Relaxed structures: F-43m AlAs(110) on Pa-3 MgTe2(110)

3 cells of AlAs(110) on 1 of MgTe2(110), with [1-1-2] along [001]; the film is strained by +1.5% and +1.5% in the plane and −0.8% along its normal. The learned potential PET-MAD placed the film on the substrate, for up to three pairs of terminations. DFT then relaxed up to 6 Å on each side of the interface, with the rest of the substrate held and the rest of the film rigid, and the same atoms of each slab alone.

The interface (27 Al, 27 As, 18 Mg and 36 Te atoms), relaxed in r2SCAN+rVV10:
108
Lattice="7.0431 0 0 0 9.9604 0 0 0 53.76" pbc="T T F"
Te 4.68 4.923 6.994
Te 2.595 1.087 8.148
Te 4.367 8.888 8.068
Mg 7.023 5.008 8.54
Mg 6.939 0.112 8.627
Te 2.855 5.048 9.097
Te 6.169 2.602 9.629
Mg 3.378 2.477 10.618
Mg 3.574 7.519 10.568
Te 0.875 8.564 10.748
Te 6.234 6.386 10.827
Te 0.774 2.488 11.881
Te 4.297 0.016 12.026
Mg 0 0 13.175
Te 4.319 3.852 13.175
Mg 0 4.98 13.175
Te 2.724 6.108 13.175
Te 2.724 0 14.303
Te 6.246 7.47 14.538
Te 6.246 1.362 15.665
Mg 3.522 2.49 15.665
Te 0.797 3.618 15.665
Mg 3.522 7.47 15.665
Te 0.797 7.47 16.793
Te 4.319 4.98 17.028
Mg 0 0 18.156
Te 2.724 1.128 18.156
Mg 0 4.98 18.156
Te 4.319 8.832 18.156
Te 2.724 4.98 19.284
Te 6.246 2.49 19.518
Mg 3.522 2.49 20.646
Te 6.246 6.342 20.646
Mg 3.522 7.47 20.646
Te 0.797 8.598 20.646
Te 0.797 2.49 21.774
Te 4.319 0 22.008
Mg 0 0 23.136
Te 4.319 3.852 23.136
Mg 0 4.98 23.136
Te 2.724 6.108 23.136
Te 2.788 9.931 24.326
Te 6.239 7.505 24.445
Te 0.906 3.445 25.452
Mg 3.671 2.607 25.642
Te 6.22 1.308 25.741
Mg 3.577 7.297 25.664
Te 0.825 7.722 26.678
Te 4.208 4.946 27.155
Mg 6.866 5.252 27.253
Te 4.041 8.7 28.353
Mg 6.751 9.86 28.385
Te 2.516 1.186 28.595
Te 1.351 4.151 29.353
As 5.846 1.55 30.526
As 0.846 8.32 30.574
Al 3.166 7.598 30.677
Al 6.002 3.946 30.777
As 3.441 5.099 30.792
Al 1.12 0.778 30.933
Al 4.666 0.879 32.593
Al 6.858 7.558 32.631
As 4.511 8.359 32.627
As 2.355 1.779 32.758
Al 2.208 4.253 32.77
As 6.886 5.07 32.767
As 1.022 8.369 34.648
Al 1.075 0.891 34.678
As 5.774 1.706 34.654
Al 5.718 4.182 34.719
As 3.414 5.086 34.723
Al 3.37 7.564 34.667
Al 4.566 0.896 36.667
As 2.233 1.735 36.667
Al 2.219 4.216 36.667
As 6.929 5.055 36.667
Al 6.914 7.536 36.667
As 4.581 8.375 36.667
Al 1.045 0.896 38.656
As 5.755 1.735 38.655
Al 5.74 4.216 38.656
As 3.407 5.055 38.655
Al 3.393 7.536 38.656
As 1.06 8.375 38.655
Al 4.566 0.896 40.644
As 2.233 1.735 40.644
Al 2.219 4.216 40.644
As 6.929 5.055 40.644
Al 6.914 7.536 40.644
As 4.581 8.375 40.644
Al 1.035 0.886 42.613
As 5.734 1.718 42.647
Al 5.731 4.206 42.613
As 3.387 5.038 42.647
Al 3.383 7.526 42.613
As 1.039 8.358 42.647
As 2.246 1.743 44.603
As 6.941 5.064 44.603
As 4.594 8.384 44.603
Al 4.579 0.902 44.704
Al 2.231 4.223 44.704
Al 6.926 7.543 44.704
Al 0.699 0.651 46.121
Al 5.394 3.971 46.121
Al 3.046 7.291 46.121
As 5.633 1.65 46.794
As 3.285 4.97 46.794
As 0.938 8.29 46.794

The strained slab of F-43m AlAs(110) alone (27 Al and 27 As atoms), relaxed in r2SCAN+rVV10:
54
Lattice="7.0431 0 0 0 9.9604 0 0 0 30.24" pbc="T T F"
As 5.637 1.646 6.983
As 3.289 4.967 6.983
As 0.941 8.287 6.983
Al 0.706 0.653 7.645
Al 5.401 3.973 7.645
Al 3.053 7.293 7.645
Al 4.59 0.898 9.073
Al 2.242 4.218 9.073
Al 6.938 7.539 9.073
As 2.254 1.737 9.169
As 6.949 5.058 9.169
As 4.602 8.378 9.169
As 5.745 1.722 11.129
As 3.398 5.042 11.129
As 1.05 8.362 11.129
Al 1.047 0.89 11.161
Al 5.742 4.21 11.161
Al 3.395 7.53 11.161
Al 4.575 0.897 13.131
As 2.243 1.736 13.131
Al 2.228 4.218 13.131
As 6.938 5.057 13.131
Al 6.923 7.538 13.131
As 4.59 8.377 13.131
Al 1.054 0.897 15.119
As 5.764 1.736 15.119
Al 5.749 4.218 15.119
As 3.416 5.057 15.119
Al 3.401 7.538 15.119
As 1.069 8.377 15.119
Al 4.575 0.897 17.107
As 2.243 1.736 17.107
Al 2.228 4.218 17.107
As 6.938 5.057 17.107
Al 6.923 7.538 17.107
As 4.59 8.377 17.107
Al 1.044 0.888 19.077
As 5.743 1.72 19.111
Al 5.739 4.208 19.077
As 3.396 5.04 19.111
Al 3.392 7.528 19.077
As 1.048 8.36 19.111
As 2.255 1.745 21.067
As 6.95 5.065 21.067
As 4.603 8.386 21.067
Al 4.588 0.904 21.167
Al 2.24 4.224 21.167
Al 6.935 7.544 21.167
Al 0.708 0.652 22.584
Al 5.403 3.972 22.584
Al 3.055 7.293 22.584
As 5.642 1.652 23.257
As 3.294 4.972 23.257
As 0.947 8.292 23.257
